Relaxed structures: P63/mmc BN(0001) on Fm-3m Xe(111)

3 cells of BN(0001) on 1 of Xe(111), with [01-10] along [10-1]; the film is strained by −0.1% and −0.1% in the plane and +0.4% along its normal. The learned potential PET-MAD placed the film on the substrate, for up to three pairs of terminations. DFT then relaxed up to 6 Å on each side of the interface, with the rest of the substrate held and the rest of the film rigid, and the same atoms of each slab alone.

The interface (18 B, 18 N and 6 Xe atoms), relaxed in r2SCAN+rVV10:
42
Lattice="4.3282 0 0 -2.1641 3.7483 0 0 0 51.84" pbc="T T F"
Xe 2.156 1.24 6.757
Xe -0.012 2.498 10.37
Xe 0 0 13.98
Xe 2.164 1.249 17.514
Xe 0.074 2.435 21.12
Xe -2.057 3.64 24.737
B 0.793 1.031 28.443
N 3.678 1.031 28.443
N 1.514 2.28 28.442
B 2.957 2.28 28.444
N -0.65 3.53 28.443
B 0.793 3.53 28.444
N 0.79 1.032 31.772
B 3.676 1.032 31.772
B 1.511 2.282 31.772
N 2.954 2.281 31.772
B -0.653 3.531 31.772
N 0.79 3.531 31.772
B 0.789 1.023 35.029
N 3.674 1.023 35.029
N 1.51 2.273 35.029
B 2.953 2.273 35.029
N -0.654 3.522 35.029
B 0.789 3.522 35.029
N 0.789 1.023 38.276
B 3.674 1.023 38.276
B 1.51 2.273 38.276
N 2.953 2.273 38.276
B -0.654 3.522 38.276
N 0.789 3.522 38.276
B 0.788 1.007 41.646
N 3.673 1.007 41.647
N 1.509 2.256 41.647
B 2.952 2.256 41.646
N -0.655 3.506 41.647
B 0.788 3.506 41.646
N 0.798 1.02 44.969
B 3.683 1.02 44.968
B 1.519 2.27 44.968
N 2.962 2.27 44.969
B -0.645 3.519 44.968
N 0.798 3.519 44.969

The strained slab of P63/mmc BN(0001) alone (18 B and 18 N atoms), relaxed in r2SCAN+rVV10:
36
Lattice="4.3282 0 0 -2.1641 3.7483 0 0 0 30.24" pbc="T T F"
B 0.806 1.02 6.803
N 3.691 1.02 6.803
N 1.527 2.269 6.803
B 2.97 2.269 6.802
N -0.637 3.519 6.804
B 0.806 3.519 6.803
N 0.794 1.025 10.135
B 3.679 1.025 10.136
B 1.515 2.274 10.136
N 2.958 2.274 10.135
B -0.649 3.523 10.136
N 0.793 3.523 10.135
B 0.794 1.029 13.498
N 3.679 1.029 13.498
N 1.515 2.279 13.498
B 2.958 2.279 13.498
N -0.649 3.528 13.498
B 0.794 3.528 13.498
N 0.794 1.029 16.745
B 3.679 1.029 16.745
B 1.515 2.279 16.745
N 2.958 2.279 16.745
B -0.649 3.528 16.745
N 0.794 3.528 16.745
B 0.792 1.012 20.115
N 3.678 1.013 20.115
N 1.514 2.262 20.115
B 2.957 2.262 20.115
N -0.65 3.512 20.115
B 0.793 3.511 20.115
N 0.802 1.026 23.438
B 3.688 1.026 23.437
B 1.524 2.276 23.437
N 2.966 2.276 23.438
B -0.64 3.525 23.437
N 0.802 3.525 23.438
